Relaxed structures from a DFT study of interstitial Si at the C core of the basal 90° Shockley partial in SiC (P63mc)

They can include metastable forms and reference structures, such as a clean host or a free molecule. Learned potentials proposed many of the starting structures, and made any amorphous part.

The defect in the perfect supercell (C448Si449), relaxed in r2SCAN:
897
Lattice="18.6574 -20.1532 -1.5388 18.6574 20.1532 1.5388 0 0 12.3107" pbc="T T T"
C 17.753 -15.743 0
Si 15.979 -15.115 -0.005
Si 21.328 -15.126 -0.008
C 15.985 -13.227 -0.005
C 21.322 -13.236 -0.011
Si 14.209 -12.596 -0.004
Si 19.545 -12.604 -0.009
Si 24.878 -12.603 -0.006
C 14.213 -10.702 -0.002
C 19.545 -10.708 -0.006
C 24.877 -10.707 -0.005
Si 10.659 -10.079 0
Si 15.991 -10.081 -0.004
Si 21.322 -10.085 -0.008
Si 26.653 -10.081 -0.002
C 10.663 -8.191 0.001
C 15.992 -8.192 -0.003
C 21.322 -8.194 -0.005
C 26.652 -8.192 -0.002
Si 7.113 -7.566 0.004
Si 12.44 -7.56 0
Si 17.769 -7.561 -0.004
Si 23.099 -7.562 -0.003
Si 28.429 -7.559 -0.001
C 7.12 -5.676 0.006
C 12.443 -5.665 0.002
C 17.77 -5.666 -0.002
C 23.098 -5.667 -0.002
C 28.428 -5.665 -0.001
Si 5.348 -5.059 0.01
Si 10.668 -5.042 0.004
Si 15.995 -5.041 0
Si 21.322 -5.042 -0.002
Si 26.65 -5.042 -0.001
Si 31.98 -5.038 0.001
C 5.362 -3.184 0.017
C 10.671 -3.154 0.006
C 15.996 -3.152 0.002
C 21.322 -3.153 -0.001
C 26.649 -3.153 -0.001
C 31.978 -3.149 0
Si 8.896 -2.523 0.01
Si 14.22 -2.521 0.003
Si 19.546 -2.521 0
Si 24.872 -2.522 -0.001
Si 30.199 -2.519 0
C 8.9 -0.629 0.012
C 14.221 -0.626 0.004
C 19.545 -0.626 0.001
C 24.869 -0.627 -0.001
C 30.194 -0.625 0
C 35.513 -0.621 0.005
Si 5.386 -0.008 0.049
Si 10.675 -0.002 0.008
Si 15.996 -0.001 0.003
Si 21.32 -0.002 0
Si 26.644 -0.002 -0.001
Si 31.968 0.002 0.001
Si 17.714 -17.636 0.06
Si 3.592 -2.584 0.06
C 3.638 -0.741 0.132
Si 37.265 0.027 0.088
Si 18.656 -20.145 1.547
C 15.083 -15.735 1.532
C 20.427 -15.741 1.528
Si 18.648 -15.114 1.529
C 13.317 -13.225 1.535
C 18.654 -13.226 1.531
C 23.991 -13.231 1.534
Si 16.876 -12.596 1.532
Si 22.213 -12.598 1.526
C 11.546 -10.702 1.539
C 16.879 -10.702 1.535
C 22.212 -10.704 1.53
Si 13.324 -10.078 1.537
Si 18.657 -10.08 1.532
Si 23.989 -10.081 1.533
C 7.998 -8.194 1.543
C 13.327 -8.19 1.538
C 18.657 -8.191 1.535
C 23.988 -8.192 1.536
C 29.318 -8.189 1.538
Si 9.776 -7.561 1.541
Si 15.104 -7.56 1.537
Si 20.434 -7.561 1.534
Si 25.764 -7.56 1.537
C 9.781 -5.668 1.543
C 15.107 -5.665 1.539
C 20.434 -5.666 1.536
C 25.763 -5.666 1.537
C 31.093 -5.662 1.539
Si 8.006 -5.047 1.546
Si 13.331 -5.041 1.541
Si 18.658 -5.041 1.537
Si 23.986 -5.042 1.537
Si 29.315 -5.04 1.538
C 13.334 -3.153 1.542
C 18.659 -3.153 1.539
C 23.985 -3.153 1.537
C 29.313 -3.152 1.538
Si 11.559 -2.522 1.545
Si 16.883 -2.521 1.54
Si 22.209 -2.522 1.538
Si 27.535 -2.521 1.538
Si 32.865 -2.516 1.539
C 11.561 -0.627 1.546
C 16.883 -0.626 1.541
C 22.207 -0.626 1.539
C 27.531 -0.626 1.538
C 32.855 -0.623 1.542
Si 13.335 -0.001 1.544
Si 18.658 -0.001 1.54
Si 23.982 -0.002 1.538
Si 29.305 -0.001 1.538
Si 34.628 0.01 1.546
C 13.337 1.888 1.543
C 18.658 1.888 1.54
C 23.98 1.887 1.538
C 29.3 1.887 1.537
Si 15.11 2.52 1.542
Si 20.433 2.519 1.54
Si 25.754 2.518 1.537
Si 31.075 2.519 1.536
C 4.448 4.403 1.539
C 9.784 4.413 1.543
C 15.108 4.415 1.541
C 20.433 4.415 1.54
C 25.757 4.413 1.537
C 31.082 4.414 1.533
Si 8.005 5.036 1.542
Si 13.332 5.039 1.541
Si 18.657 5.039 1.54
Si 23.982 5.037 1.539
Si 29.308 5.037 1.536
C 8 6.925 1.538
C 13.33 6.928 1.54
C 18.657 6.929 1.54
C 23.983 6.926 1.539
C 29.312 6.926 1.537
Si 11.552 7.558 1.54
Si 16.881 7.56 1.54
Si 22.208 7.558 1.54
Si 27.536 7.556 1.538
C 27.539 9.45 1.54
C 11.551 9.453 1.539
C 16.881 9.456 1.54
C 22.209 9.454 1.541
Si 13.327 10.078 1.539
Si 18.657 10.08 1.541
Si 23.987 10.075 1.541
C 13.327 11.966 1.539
C 18.658 11.971 1.54
C 23.989 11.963 1.542
Si 15.103 12.599 1.54
Si 20.434 12.6 1.542
C 15.102 14.494 1.54
C 20.436 14.498 1.544
Si 18.665 15.136 1.533
C 18.671 17.053 1.526
Si 16.871 17.646 1.539
C 18.646 -18.26 1.559
Si 20.428 -17.638 1.563
C 8.013 -3.16 1.55
Si 6.241 -2.532 1.558
C 0.904 -0.628 1.56
C 6.261 -0.64 1.575
Si 2.688 -0.011 1.592
Si 8.027 -0.004 1.561
C 2.683 1.873 1.634
C 8.04 1.883 1.565
C 34.601 1.894 1.553
Si 4.467 2.504 1.563
Si 9.8 2.518 1.553
Si 17.741 -17.627 3.06
C 17.749 -15.734 3.063
Si 15.973 -15.111 3.067
Si 21.323 -15.108 3.055
C 15.983 -13.223 3.071
C 21.324 -13.221 3.065
Si 14.207 -12.594 3.073
Si 19.544 -12.593 3.067
Si 24.88 -12.597 3.072
C 14.211 -10.7 3.075
C 19.545 -10.7 3.072
C 24.878 -10.703 3.073
Si 10.659 -10.078 3.078
Si 15.989 -10.078 3.074
Si 21.323 -10.076 3.069
Si 26.654 -10.079 3.075
C 10.662 -8.191 3.08
C 15.992 -8.19 3.075
C 21.322 -8.189 3.073
C 26.653 -8.19 3.076
Si 7.11 -7.562 3.082
Si 12.44 -7.559 3.078
Si 17.769 -7.559 3.074
Si 23.1 -7.56 3.074
Si 28.429 -7.559 3.077
C 7.114 -5.668 3.084
C 12.443 -5.665 3.08
C 17.771 -5.665 3.076
C 23.099 -5.665 3.076
C 28.428 -5.664 3.077
Si 5.337 -5.047 3.087
Si 10.668 -5.042 3.082
Si 15.995 -5.041 3.078
Si 21.322 -5.042 3.076
Si 26.651 -5.041 3.076
Si 31.981 -5.038 3.078
C 5.342 -3.16 3.091
C 10.673 -3.155 3.085
C 15.996 -3.152 3.079
C 21.322 -3.153 3.077
C 26.648 -3.153 3.076
C 31.979 -3.15 3.077
Si 3.565 -2.531 3.1
Si 8.899 -2.524 3.089
Si 14.221 -2.521 3.081
Si 19.546 -2.521 3.078
Si 24.871 -2.522 3.076
Si 30.199 -2.52 3.077
C 3.572 -0.643 3.115
C 8.908 -0.631 3.096
C 14.222 -0.626 3.082
C 19.545 -0.626 3.079
C 24.868 -0.627 3.077
C 30.191 -0.626 3.077
C 35.532 -0.619 3.078
Si 5.35 -0.009 3.101
Si 10.679 -0.002 3.089
Si 15.997 -0.001 3.08
Si 21.32 -0.002 3.078
Si 26.642 -0.002 3.076
Si 31.964 0.002 3.078
C 5.356 1.879 3.098
C 10.684 1.886 3.09
C 15.997 1.888 3.08
C 21.319 1.887 3.078
C 26.638 1.886 3.075
C 31.95 1.889 3.079
Si 7.129 2.513 3.09
Si 12.453 2.519 3.085
Si 17.772 2.52 3.079
Si 23.094 2.518 3.078
Si 28.41 2.519 3.074
Si 33.721 2.524 3.076
C 7.116 4.41 3.08
C 12.447 4.415 3.081
C 17.771 4.415 3.079
C 23.095 4.414 3.078
C 28.418 4.414 3.074
Si 5.336 5.031 3.075
Si 10.669 5.038 3.081
Si 15.995 5.039 3.08
Si 21.32 5.038 3.079
Si 26.644 5.037 3.076
Si 31.967 5.04 3.072
C 10.665 6.927 3.079
C 15.993 6.929 3.079
C 21.32 6.928 3.079
C 26.647 6.926 3.077
Si 8.888 7.556 3.077
Si 14.217 7.559 3.079
Si 19.544 7.559 3.079
Si 24.872 7.557 3.078
Si 30.2 7.558 3.076
C 8.886 9.451 3.076
C 14.216 9.455 3.078
C 19.544 9.455 3.079
C 24.874 9.451 3.08
Si 10.662 10.075 3.077
Si 15.993 10.08 3.079
Si 21.321 10.077 3.08
Si 26.652 10.073 3.08
C 15.994 11.971 3.079
C 21.322 11.966 3.082
Si 12.437 12.596 3.078
Si 17.771 12.605 3.077
Si 23.102 12.59 3.084
C 17.773 14.508 3.073
C 23.104 14.481 3.087
Si 15.99 15.12 3.078
Si 21.324 15.096 3.097
C 15.991 17.008 3.077
C 21.323 16.971 3.109
Si 19.558 17.637 3.091
Si 20.428 -17.623 4.524
Si 18.644 -20.142 4.592
C 18.635 -18.259 4.575
C 15.076 -15.734 4.6
C 20.423 -15.727 4.584
Si 18.641 -15.108 4.595
C 13.315 -13.224 4.611
C 18.65 -13.221 4.605
C 23.991 -13.226 4.609
Si 16.872 -12.592 4.609
Si 22.217 -12.583 4.599
C 11.546 -10.701 4.616
C 16.877 -10.699 4.612
C 22.213 -10.694 4.606
Si 13.323 -10.077 4.615
Si 18.655 -10.076 4.61
Si 23.99 -10.077 4.611
C 7.997 -8.191 4.621
C 13.327 -8.189 4.616
C 18.657 -8.189 4.613
C 23.989 -8.189 4.614
C 29.318 -8.189 4.616
Si 9.775 -7.56 4.619
Si 15.104 -7.559 4.615
Si 20.434 -7.56 4.613
Si 25.765 -7.559 4.615
C 9.778 -5.666 4.621
C 15.107 -5.664 4.617
C 20.435 -5.665 4.615
C 25.764 -5.665 4.615
C 31.093 -5.663 4.616
Si 8.002 -5.043 4.623
Si 13.331 -5.041 4.619
Si 18.659 -5.041 4.615
Si 23.986 -5.042 4.615
Si 29.315 -5.041 4.616
C 8.006 -3.155 4.626
C 13.334 -3.153 4.62
C 18.659 -3.153 4.617
C 23.985 -3.153 4.616
C 29.312 -3.153 4.615
Si 6.231 -2.523 4.629
Si 11.56 -2.522 4.623
Si 16.883 -2.521 4.618
Si 22.209 -2.521 4.616
Si 27.534 -2.521 4.615
Si 32.865 -2.517 4.615
C 0.892 -0.625 4.617
C 6.235 -0.631 4.636
C 11.564 -0.627 4.626
C 16.883 -0.626 4.619
C 22.207 -0.626 4.617
C 27.528 -0.627 4.615
C 32.858 -0.623 4.614
Si 2.674 -0.002 4.634
Si 8.012 -0.004 4.63
Si 13.338 -0.001 4.622
Si 18.658 -0.001 4.618
Si 23.982 -0.002 4.616
Si 29.301 -0.001 4.614
Si 34.633 0.007 4.611
C 2.672 1.881 4.59
C 8.017 1.884 4.627
C 13.339 1.888 4.623
C 18.658 1.888 4.618
C 23.98 1.887 4.616
C 29.289 1.887 4.612
C 34.617 1.894 4.605
Si 4.449 2.513 4.62
Si 9.789 2.517 4.623
Si 15.112 2.52 4.62
Si 20.433 2.519 4.617
Si 25.754 2.518 4.615
Si 31.058 2.52 4.608
C 4.442 4.411 4.613
C 9.781 4.413 4.619
C 15.109 4.415 4.619
C 20.433 4.415 4.617
C 25.757 4.413 4.616
C 31.075 4.415 4.609
Si 8.003 5.035 4.617
Si 13.332 5.039 4.619
Si 18.658 5.039 4.618
Si 23.983 5.037 4.617
Si 29.304 5.039 4.613
C 8 6.925 4.615
C 13.33 6.928 4.618
C 18.657 6.929 4.618
C 23.983 6.926 4.617
C 29.309 6.927 4.614
Si 11.552 7.558 4.617
Si 16.88 7.559 4.618
Si 22.208 7.558 4.618
Si 27.535 7.557 4.616
C 11.551 9.453 4.616
C 16.88 9.455 4.618
C 22.209 9.453 4.619
C 27.539 9.451 4.618
Si 13.327 10.077 4.617
Si 18.655 10.079 4.618
Si 23.987 10.074 4.62
C 13.327 11.966 4.617
C 18.655 11.969 4.618
C 23.989 11.961 4.622
Si 15.103 12.599 4.617
Si 20.433 12.592 4.624
C 15.103 14.493 4.617
C 20.432 14.482 4.63
Si 18.658 15.117 4.622
C 18.657 17.004 4.62
Si 16.878 17.64 4.618
Si 17.661 -17.626 6.06
C 17.732 -15.734 6.123
Si 15.963 -15.108 6.138
Si 21.328 -15.071 6.104
C 15.978 -13.221 6.146
C 21.325 -13.201 6.132
Si 14.204 -12.593 6.15
Si 19.54 -12.589 6.142
C 19.543 -10.698 6.148
Si 21.323 -10.08 6.149
Si 31.96 0.001 6.148
C 31.937 1.888 6.138
Si 33.7 2.524 6.125
Si 5.336 5.038 6.148
Si 31.963 5.041 6.146
Si 24.877 -12.6 6.152
C 14.21 -10.699 6.153
C 24.876 -10.704 6.152
Si 10.659 -10.078 6.156
Si 15.988 -10.076 6.151
Si 26.653 -10.08 6.154
C 10.662 -8.19 6.157
C 15.992 -8.189 6.153
C 21.323 -8.191 6.152
C 26.653 -8.191 6.154
Si 7.109 -7.56 6.159
Si 12.44 -7.559 6.156
Si 17.769 -7.56 6.153
Si 23.099 -7.561 6.153
Si 28.429 -7.559 6.155
C 7.111 -5.665 6.161
C 12.443 -5.665 6.157
C 17.771 -5.665 6.154
C 23.099 -5.666 6.154
C 28.428 -5.665 6.155
Si 5.335 -5.04 6.162
Si 10.667 -5.042 6.159
Si 15.995 -5.041 6.156
Si 21.322 -5.042 6.154
Si 26.651 -5.041 6.154
Si 31.98 -5.039 6.155
C 5.338 -3.153 6.166
C 10.67 -3.153 6.161
C 15.996 -3.152 6.157
C 21.322 -3.153 6.155
C 26.648 -3.153 6.155
C 31.977 -3.151 6.153
Si 3.563 -2.514 6.165
Si 8.896 -2.522 6.163
Si 14.221 -2.521 6.159
Si 19.546 -2.521 6.156
Si 24.872 -2.522 6.155
Si 30.198 -2.52 6.154
C 3.559 -0.624 6.18
C 8.901 -0.628 6.165
C 14.223 -0.626 6.161
C 19.545 -0.626 6.157
C 24.868 -0.627 6.155
C 30.189 -0.627 6.152
C 35.526 -0.621 6.151
Si 5.34 0 6.169
Si 10.675 -0.002 6.162
Si 15.997 -0.001 6.159
Si 21.32 -0.002 6.156
Si 26.643 -0.002 6.155
C 5.35 1.888 6.158
C 10.675 1.887 6.162
C 15.998 1.888 6.159
C 21.319 1.887 6.156
C 26.639 1.886 6.155
Si 7.122 2.516 6.16
Si 12.449 2.519 6.16
Si 17.772 2.52 6.157
Si 23.094 2.518 6.156
Si 28.413 2.518 6.154
C 7.114 4.412 6.156
C 12.445 4.414 6.158
C 17.771 4.415 6.157
C 23.095 4.414 6.156
C 28.419 4.413 6.153
Si 10.667 5.037 6.158
Si 15.995 5.039 6.158
Si 21.32 5.039 6.157
Si 26.645 5.037 6.155
C 10.665 6.926 6.156
C 15.993 6.929 6.157
C 21.32 6.928 6.157
C 26.647 6.926 6.155
Si 8.887 7.556 6.154
Si 14.216 7.559 6.157
Si 19.544 7.56 6.157
Si 24.872 7.557 6.157
Si 30.198 7.558 6.153
C 8.885 9.451 6.154
C 14.216 9.454 6.156
C 19.544 9.456 6.157
C 24.874 9.451 6.158
Si 10.662 10.075 6.155
Si 15.991 10.078 6.157
Si 21.322 10.076 6.159
Si 26.652 10.074 6.158
C 15.991 11.967 6.157
C 21.323 11.963 6.161
Si 12.437 12.596 6.155
Si 17.767 12.598 6.158
Si 23.101 12.593 6.161
C 17.767 14.493 6.158
C 23.102 14.487 6.164
Si 15.989 15.117 6.156
Si 21.325 15.111 6.165
C 15.988 17.006 6.155
C 21.325 16.998 6.171
Si 19.549 17.636 6.158
Si 20.198 -17.459 7.164
C 2.703 1.9 7.526
C 18.419 -18.29 7.562
C 20.408 -15.681 7.62
C 34.561 1.892 7.643
C 15.092 -15.738 7.685
Si 18.624 -15.097 7.661
C 13.319 -13.227 7.69
C 18.642 -13.217 7.68
C 23.988 -13.234 7.691
Si 16.868 -12.591 7.686
Si 22.211 -12.603 7.687
C 11.547 -10.702 7.694
C 16.875 -10.699 7.69
C 22.21 -10.707 7.689
Si 13.324 -10.078 7.693
Si 18.655 -10.081 7.69
Si 23.988 -10.083 7.691
C 7.997 -8.191 7.697
C 13.327 -8.19 7.694
C 18.657 -8.192 7.692
C 23.987 -8.193 7.692
C 29.318 -8.189 7.694
Si 9.775 -7.56 7.697
Si 15.104 -7.559 7.693
Si 20.434 -7.562 7.691
Si 25.764 -7.561 7.693
C 9.778 -5.666 7.698
C 15.107 -5.665 7.695
C 20.434 -5.666 7.693
C 25.763 -5.666 7.693
C 31.093 -5.663 7.694
Si 8.002 -5.042 7.7
Si 13.331 -5.041 7.696
Si 18.659 -5.042 7.693
Si 23.986 -5.042 7.693
Si 29.315 -5.04 7.694
C 8.007 -3.154 7.702
C 13.333 -3.152 7.698
C 18.659 -3.153 7.695
C 23.985 -3.153 7.694
C 29.313 -3.152 7.694
Si 6.233 -2.521 7.701
Si 11.558 -2.521 7.7
Si 16.884 -2.521 7.696
Si 22.209 -2.522 7.694
Si 27.535 -2.521 7.694
Si 32.86 -2.519 7.692
C 0.89 -0.622 7.664
C 6.241 -0.628 7.701
C 11.56 -0.627 7.701
C 16.884 -0.626 7.697
C 22.207 -0.627 7.695
C 27.531 -0.627 7.693
C 32.847 -0.627 7.687
Si 2.665 0.028 7.72
Si 8.014 -0.002 7.701
Si 13.335 -0.002 7.699
Si 18.659 -0.001 7.696
Si 23.982 -0.002 7.694
Si 29.305 -0.001 7.692
Si 34.611 0.01 7.671
C 8.012 1.886 7.7
C 13.336 1.888 7.698
C 18.658 1.888 7.696
C 23.98 1.887 7.694
C 29.301 1.887 7.692
Si 4.454 2.533 7.681
Si 9.785 2.518 7.699
Si 15.11 2.519 7.697
Si 20.433 2.519 7.695
Si 25.755 2.518 7.694
Si 31.075 2.519 7.689
C 4.44 4.425 7.687
C 9.78 4.413 7.696
C 15.108 4.415 7.696
C 20.433 4.415 7.695
C 25.758 4.413 7.694
C 31.083 4.414 7.689
Si 8.002 5.035 7.695
Si 13.331 5.038 7.697
Si 18.658 5.039 7.696
Si 23.983 5.037 7.695
Si 29.308 5.037 7.692
C 7.998 6.925 7.693
C 13.329 6.928 7.696
C 18.657 6.929 7.696
C 23.984 6.926 7.696
C 29.311 6.926 7.693
Si 11.552 7.558 7.695
Si 16.881 7.56 7.696
Si 22.208 7.558 7.696
Si 27.536 7.556 7.694
C 11.551 9.452 7.694
C 16.88 9.456 7.696
C 22.209 9.453 7.698
C 27.539 9.451 7.696
Si 13.327 10.077 7.695
Si 18.656 10.08 7.697
Si 23.987 10.075 7.697
C 13.326 11.966 7.695
C 18.656 11.97 7.698
C 23.989 11.964 7.699
Si 15.102 12.598 7.695
Si 20.434 12.597 7.699
C 15.102 14.492 7.695
C 20.434 14.491 7.703
Si 18.657 15.117 7.696
C 18.655 17.004 7.695
Si 16.875 17.638 7.693
Si 37.225 -0.019 9.106
Si 17.761 -17.626 9.242
C 17.772 -15.745 9.216
Si 21.321 -15.17 9.21
Si 15.984 -15.122 9.224
C 21.319 -13.26 9.217
C 15.988 -13.232 9.226
Si 14.21 -12.599 9.23
Si 19.544 -12.612 9.224
Si 24.878 -12.603 9.229
C 14.213 -10.704 9.231
C 19.545 -10.712 9.227
C 24.877 -10.707 9.229
Si 10.66 -10.079 9.233
Si 15.99 -10.08 9.231
Si 21.321 -10.085 9.227
Si 26.653 -10.081 9.231
C 10.662 -8.191 9.234
C 15.992 -8.191 9.232
C 21.322 -8.195 9.229
C 26.652 -8.192 9.232
Si 7.111 -7.561 9.237
Si 12.44 -7.559 9.234
Si 17.769 -7.561 9.231
Si 23.098 -7.563 9.23
Si 28.429 -7.559 9.232
C 7.114 -5.668 9.239
C 12.442 -5.665 9.235
C 17.77 -5.666 9.232
C 23.098 -5.667 9.231
C 28.428 -5.665 9.233
Si 5.34 -5.044 9.239
Si 10.667 -5.041 9.237
Si 15.995 -5.041 9.233
Si 21.322 -5.043 9.232
Si 26.65 -5.042 9.232
Si 31.98 -5.038 9.234
C 5.347 -3.159 9.242
C 10.669 -3.153 9.239
C 15.996 -3.152 9.235
C 21.322 -3.153 9.232
C 26.649 -3.153 9.232
C 31.978 -3.15 9.233
Si 3.58 -2.527 9.231
Si 8.894 -2.522 9.241
Si 14.22 -2.521 9.236
Si 19.546 -2.521 9.233
Si 24.872 -2.522 9.232
Si 30.199 -2.519 9.232
C 3.6 -0.635 9.237
C 8.896 -0.627 9.243
C 14.221 -0.626 9.237
C 19.545 -0.626 9.234
C 24.869 -0.627 9.233
C 30.194 -0.625 9.232
C 35.489 -0.633 9.227
Si 5.368 0.003 9.239
Si 10.672 -0.002 9.24
Si 15.996 -0.001 9.236
Si 21.32 -0.002 9.233
Si 26.644 -0.002 9.232
Si 31.968 0.002 9.231
C 5.342 1.887 9.23
C 10.674 1.887 9.238
C 15.997 1.888 9.236
C 21.319 1.887 9.234
C 26.642 1.887 9.232
C 31.964 1.888 9.229
Si 7.122 2.518 9.237
Si 12.447 2.519 9.237
Si 17.771 2.52 9.235
Si 23.094 2.519 9.233
Si 28.417 2.518 9.232
Si 33.74 2.521 9.22
C 7.115 4.412 9.234
C 12.444 4.414 9.235
C 17.77 4.415 9.235
C 23.095 4.414 9.233
C 28.421 4.413 9.231
Si 5.333 5.028 9.232
Si 10.667 5.037 9.235
Si 15.995 5.039 9.235
Si 21.32 5.039 9.234
Si 26.646 5.037 9.232
Si 31.972 5.037 9.228
C 10.664 6.926 9.234
C 15.993 6.929 9.235
C 21.32 6.928 9.235
C 26.648 6.925 9.233
Si 8.886 7.555 9.232
Si 14.217 7.559 9.235
Si 19.544 7.56 9.235
Si 24.872 7.557 9.234
Si 30.201 7.556 9.232
C 8.885 9.45 9.231
C 14.216 9.455 9.234
C 19.544 9.456 9.236
C 24.874 9.452 9.236
Si 10.661 10.075 9.233
Si 15.992 10.08 9.235
Si 21.322 10.078 9.237
Si 26.652 10.074 9.235
C 15.993 11.971 9.235
C 21.322 11.968 9.239
Si 12.437 12.596 9.233
Si 17.77 12.604 9.238
Si 23.101 12.595 9.238
C 17.771 14.505 9.241
C 23.102 14.49 9.24
Si 15.988 15.117 9.234
Si 21.327 15.115 9.238
C 15.986 17.004 9.232
C 21.328 17.005 9.242
Si 19.554 17.64 9.22
Si 1.396 1.483 10.37
C 20.44 -15.773 10.762
C 15.093 -15.739 10.765
Si 18.657 -15.141 10.767
C 13.32 -13.228 10.768
C 18.657 -13.245 10.765
C 23.989 -13.239 10.766
Si 16.879 -12.604 10.766
Si 22.209 -12.614 10.757
C 11.547 -10.703 10.772
C 16.88 -10.708 10.767
C 22.21 -10.714 10.763
Si 13.325 -10.079 10.77
Si 18.657 -10.084 10.766
Si 23.987 -10.085 10.767
C 7.999 -8.194 10.774
C 13.327 -8.191 10.771
C 18.657 -8.194 10.768
C 23.986 -8.195 10.769
C 29.318 -8.189 10.771
Si 9.776 -7.561 10.774
Si 15.104 -7.56 10.771
Si 20.434 -7.562 10.768
Si 25.763 -7.562 10.77
C 9.779 -5.667 10.775
C 15.106 -5.665 10.772
C 20.434 -5.667 10.77
C 25.763 -5.667 10.771
C 31.093 -5.662 10.772
Si 8.004 -5.045 10.778
Si 13.331 -5.041 10.774
Si 18.658 -5.042 10.771
Si 23.986 -5.043 10.77
Si 29.315 -5.04 10.772
C 8.008 -3.156 10.781
C 13.333 -3.152 10.775
C 18.659 -3.153 10.772
C 23.985 -3.154 10.771
C 29.313 -3.152 10.771
Si 6.233 -2.528 10.785
Si 11.557 -2.521 10.777
Si 16.883 -2.521 10.773
Si 22.209 -2.522 10.771
Si 27.536 -2.521 10.771
Si 32.863 -2.516 10.772
C 6.236 -0.631 10.791
C 11.559 -0.626 10.778
C 16.883 -0.626 10.774
C 22.207 -0.626 10.772
C 27.532 -0.626 10.771
C 32.858 -0.622 10.772
C 0.916 -0.412 10.774
Si 8.013 -0.002 10.785
Si 13.334 -0.001 10.776
Si 18.658 -0.001 10.773
Si 23.982 -0.002 10.771
Si 29.307 -0.001 10.771
Si 34.628 0.013 10.779
C 8.014 1.886 10.78
C 13.335 1.888 10.775
C 18.658 1.888 10.773
C 23.981 1.887 10.772
C 29.304 1.887 10.77
C 34.626 1.894 10.776
Si 4.526 2.482 10.828
Si 9.787 2.517 10.776
Si 15.11 2.519 10.774
Si 20.433 2.519 10.773
Si 25.756 2.518 10.771
Si 31.079 2.518 10.769
C 4.449 4.381 10.768
C 9.781 4.413 10.774
C 15.108 4.415 10.774
C 20.433 4.415 10.773
C 25.758 4.413 10.771
C 31.085 4.413 10.768
Si 8.003 5.035 10.774
Si 13.331 5.039 10.774
Si 18.657 5.039 10.773
Si 23.983 5.037 10.772
Si 29.31 5.037 10.769
C 7.999 6.924 10.771
C 13.329 6.928 10.773
C 18.657 6.929 10.774
C 23.984 6.926 10.773
C 29.312 6.925 10.77
Si 11.552 7.557 10.773
Si 16.881 7.56 10.774
Si 22.208 7.559 10.774
Si 27.537 7.556 10.772
C 27.54 9.45 10.773
C 11.551 9.452 10.772
C 16.881 9.457 10.774
C 22.209 9.454 10.775
Si 13.327 10.077 10.773
Si 18.657 10.081 10.774
Si 23.987 10.076 10.775
C 13.326 11.966 10.773
C 18.658 11.972 10.775
C 23.989 11.965 10.777
Si 15.102 12.599 10.773
Si 20.434 12.602 10.777
C 15.102 14.494 10.774
C 20.436 14.502 10.78
Si 18.662 15.133 10.78
C 18.664 17.047 10.779
Si 16.86 17.633 10.772
C 18.603 -18.274 10.873
Si 20.463 -17.653 10.89
Si 2.943 -0.121 10.888
C 2.975 1.665 11.2
C 10.676 1.887 12.317
C 15.997 1.888 12.313
C 21.319 1.887 12.311
C 26.642 1.887 12.309
C 31.961 1.889 12.31
Si 7.159 2.515 12.343
Si 12.449 2.519 12.314
Si 17.771 2.52 12.312
Si 23.094 2.519 12.31
Si 28.417 2.518 12.308
Si 33.736 2.519 12.314
C 7.121 4.41 12.315
C 12.445 4.414 12.313
C 17.77 4.415 12.312
C 23.095 4.414 12.311
C 28.42 4.413 12.308
Si 5.335 5.022 12.309
Si 10.668 5.037 12.313
Si 15.995 5.039 12.312
Si 21.32 5.039 12.311
Si 26.645 5.037 12.309
Si 31.974 5.037 12.306
C 10.665 6.926 12.311
C 15.993 6.929 12.312
C 21.32 6.928 12.312
C 26.648 6.925 12.31
Si 8.887 7.555 12.31
Si 14.217 7.56 12.312
Si 19.544 7.56 12.312
Si 24.872 7.557 12.312
Si 30.201 7.556 12.309
C 8.886 9.45 12.309
C 14.217 9.455 12.311
C 19.545 9.456 12.313
C 24.875 9.451 12.313
Si 10.662 10.075 12.31
Si 15.993 10.08 12.312
Si 21.322 10.078 12.313
Si 26.653 10.072 12.312
C 15.994 11.971 12.312
C 21.322 11.969 12.315
Si 12.437 12.596 12.311
Si 17.77 12.605 12.313
Si 23.1 12.596 12.315
C 17.771 14.506 12.313
C 23.101 14.494 12.318
Si 15.988 15.117 12.313
Si 21.324 15.123 12.319
C 15.987 17.005 12.313
C 21.337 17.032 12.327
Si 19.571 17.684 12.302
C 5.421 1.879 12.37
